Relaxed surfaces of SiP6Tm8 (Fm-3m)

Miller indices refer to the conventional cell with roughly a = 11.2 Å. A slab's termination, or an adsorbate's site, needn't be the most stable one. Unless it was free, the lattice is the bulk crystal's, which may come from another functional.

A (100) slab (12 P, 2 Si and 16 Tm atoms), relaxed in r2SCAN with the first 15 atoms held:
30
Lattice="7.8876 0 0 0 7.8876 0 0 0 23.7031" pbc="T T F"
Tm 0 0 10.402
Tm 3.944 0 10.439
P 1.972 1.972 10.439
P 5.916 1.972 10.439
Tm 0 3.944 10.439
P 1.972 5.916 10.439
P 5.916 5.916 10.439
Tm 3.944 3.944 10.476
P 3.944 0 13.227
Tm 1.998 1.998 13.227
Tm 5.889 1.998 13.227
P 0 3.944 13.227
Si 3.944 3.944 13.227
Tm 1.998 5.889 13.227
Tm 5.889 5.889 13.227
Si 0 0 7.507
P 3.944 0 7.572
P 0 3.944 7.572
Tm 1.922 1.922 7.76
Tm 5.966 1.922 7.76
Tm 1.922 5.966 7.76
Tm 5.966 5.966 7.76
Tm 0 0 15.922
Tm 3.944 0 15.905
Tm 0 3.944 15.905
P 1.954 1.954 16.045
P 5.933 1.954 16.045
Tm 3.944 3.944 15.963
P 1.954 5.933 16.045
P 5.933 5.933 16.045
